Relaxed structures from a DFT study of Mn on Al's site in Al (Fm-3m)

They can include metastable forms and reference structures, such as a clean host or a free molecule. Learned potentials proposed many of the starting structures, and made any amorphous part.

A periodic cell (Al215Mn, net moment 2.9 μB), relaxed in r2SCAN:
216
Lattice="0 11.9864 11.9864 11.9864 0 11.9864 11.9864 11.9864 0" pbc="T T T"
Mn 0 0 0
Al 1.969 1.969 0
Al 3.992 3.992 0
Al 5.993 5.993 0
Al 7.995 7.995 0
Al 10.018 10.018 0
Al 1.969 0 1.969
Al 0 1.969 1.969
Al 5.991 3.996 1.999
Al 3.996 5.991 1.999
Al 7.991 5.995 1.999
Al 5.995 7.991 1.999
Al 11.986 10.018 1.969
Al 10.018 11.986 1.969
Al 3.992 0 3.992
Al 5.991 1.999 3.996
Al 0 3.992 3.992
Al 3.99 3.99 3.99
Al 7.99 3.997 3.997
Al 1.999 5.991 3.996
Al 5.993 5.993 3.996
Al 9.988 5.995 3.996
Al 3.997 7.99 3.997
Al 7.996 7.996 3.99
Al 11.986 7.995 3.992
Al 5.995 9.988 3.996
Al 9.998 9.998 3.986
Al 13.975 9.998 3.986
Al 7.995 11.986 3.992
Al 11.986 11.986 4.013
Al 9.998 13.975 3.986
Al 13.975 13.975 3.986
Al 5.993 0 5.993
Al 3.996 1.999 5.991
Al 7.991 1.999 5.995
Al 1.999 3.996 5.991
Al 5.993 3.996 5.993
Al 9.988 3.996 5.995
Al 0 5.993 5.993
Al 3.996 5.993 5.993
Al 7.99 5.993 5.993
Al 11.986 5.993 5.993
Al 1.999 7.991 5.995
Al 5.993 7.99 5.993
Al 9.988 7.991 5.991
Al 3.996 9.988 5.995
Al 7.991 9.988 5.991
Al 11.986 9.988 5.999
Al 5.993 11.986 5.993
Al 9.988 11.986 5.999
Al 13.985 11.986 5.999
Al 11.986 13.985 5.999
Al 7.995 0 7.995
Al 5.995 1.999 7.991
Al 3.997 3.997 7.99
Al 7.996 3.99 7.996
Al 11.986 3.992 7.995
Al 1.999 5.995 7.991
Al 5.993 5.993 7.99
Al 9.988 5.991 7.991
Al 0 7.995 7.995
Al 3.99 7.996 7.996
Al 7.99 7.99 7.99
Al 11.986 7.989 7.989
Al 5.991 9.988 7.991
Al 9.988 9.988 7.99
Al 13.985 9.988 7.99
Al 3.992 11.986 7.995
Al 7.989 11.986 7.989
Al 11.986 11.986 7.994
Al 15.984 11.986 7.989
Al 9.988 13.985 7.99
Al 13.985 13.985 7.99
Al 11.986 15.984 7.989
Al 10.018 0 10.018
Al 11.986 1.969 10.018
Al 5.995 3.996 9.988
Al 9.998 3.986 9.998
Al 13.975 3.986 9.998
Al 3.996 5.995 9.988
Al 7.991 5.991 9.988
Al 11.986 5.999 9.988
Al 5.991 7.991 9.988
Al 9.988 7.99 9.988
Al 13.985 7.99 9.988
Al 0 10.018 10.018
Al 3.986 9.998 9.998
Al 7.99 9.988 9.988
Al 11.986 9.989 9.989
Al 15.983 9.988 9.988
Al 19.987 9.998 9.998
Al 1.969 11.986 10.018
Al 5.999 11.986 9.988
Al 9.989 11.986 9.989
Al 13.984 11.986 9.989
Al 17.974 11.986 9.988
Al 3.986 13.975 9.998
Al 7.99 13.985 9.988
Al 11.986 13.984 9.989
Al 15.983 13.985 9.988
Al 19.987 13.975 9.998
Al 9.988 15.983 9.988
Al 13.985 15.983 9.988
Al 11.986 17.974 9.988
Al 9.998 19.987 9.998
Al 13.975 19.987 9.998
Al 10.018 1.969 11.986
Al 7.995 3.992 11.986
Al 11.986 4.013 11.986
Al 5.993 5.993 11.986
Al 9.988 5.999 11.986
Al 13.985 5.999 11.986
Al 3.992 7.995 11.986
Al 7.989 7.989 11.986
Al 11.986 7.994 11.986
Al 15.984 7.989 11.986
Al 1.969 10.018 11.986
Al 5.999 9.988 11.986
Al 9.989 9.989 11.986
Al 13.984 9.989 11.986
Al 17.974 9.988 11.986
Al 4.013 11.986 11.986
Al 7.994 11.986 11.986
Al 11.986 11.986 11.986
Al 15.979 11.986 11.986
Al 19.96 11.986 11.986
Al 5.999 13.985 11.986
Al 9.989 13.984 11.986
Al 13.984 13.984 11.986
Al 17.974 13.985 11.986
Al 7.989 15.984 11.986
Al 11.986 15.979 11.986
Al 15.984 15.984 11.986
Al 9.988 17.974 11.986
Al 13.985 17.974 11.986
Al 11.986 19.96 11.986
Al 9.998 3.986 13.975
Al 13.975 3.986 13.975
Al 11.986 5.999 13.985
Al 9.988 7.99 13.985
Al 13.985 7.99 13.985
Al 3.986 9.998 13.975
Al 7.99 9.988 13.985
Al 11.986 9.989 13.984
Al 15.983 9.988 13.985
Al 19.987 9.998 13.975
Al 5.999 11.986 13.985
Al 9.989 11.986 13.984
Al 13.984 11.986 13.984
Al 17.974 11.986 13.985
Al 3.986 13.975 13.975
Al 7.99 13.985 13.985
Al 11.986 13.984 13.984
Al 15.983 13.985 13.985
Al 19.987 13.975 13.975
Al 9.988 15.983 13.985
Al 13.985 15.983 13.985
Al 17.981 15.982 13.985
Al 11.986 17.974 13.985
Al 15.982 17.981 13.985
Al 19.977 17.978 13.985
Al 9.998 19.987 13.975
Al 13.975 19.987 13.975
Al 17.978 19.977 13.985
Al 11.986 7.989 15.984
Al 9.988 9.988 15.983
Al 13.985 9.988 15.983
Al 7.989 11.986 15.984
Al 11.986 11.986 15.979
Al 15.984 11.986 15.984
Al 9.988 13.985 15.983
Al 13.985 13.985 15.983
Al 17.981 13.985 15.982
Al 11.986 15.984 15.984
Al 15.983 15.983 15.983
Al 19.983 15.976 15.976
Al 13.985 17.981 15.982
Al 17.98 17.98 15.983
Al 21.974 17.978 15.982
Al 15.976 19.983 15.976
Al 19.976 19.976 15.983
Al 17.978 21.974 15.982
Al 11.986 9.988 17.974
Al 9.988 11.986 17.974
Al 13.985 11.986 17.974
Al 11.986 13.985 17.974
Al 15.982 13.985 17.981
Al 19.977 13.985 17.978
Al 13.985 15.982 17.981
Al 17.98 15.983 17.98
Al 21.974 15.982 17.978
Al 15.983 17.98 17.98
Al 19.977 17.98 17.98
Al 13.985 19.977 17.978
Al 17.98 19.977 17.98
Al 21.974 19.977 17.981
Al 15.982 21.974 17.978
Al 19.977 21.974 17.981
Al 9.998 9.998 19.987
Al 13.975 9.998 19.987
Al 11.986 11.986 19.96
Al 9.998 13.975 19.987
Al 13.975 13.975 19.987
Al 17.978 13.985 19.977
Al 15.976 15.976 19.983
Al 19.976 15.983 19.976
Al 13.985 17.978 19.977
Al 17.98 17.98 19.977
Al 21.974 17.981 19.977
Al 15.983 19.976 19.976
Al 19.983 19.983 19.983
Al 17.981 21.974 19.977
Al 17.978 15.982 21.974
Al 15.982 17.978 21.974
Al 19.977 17.981 21.974
Al 17.981 19.977 21.974
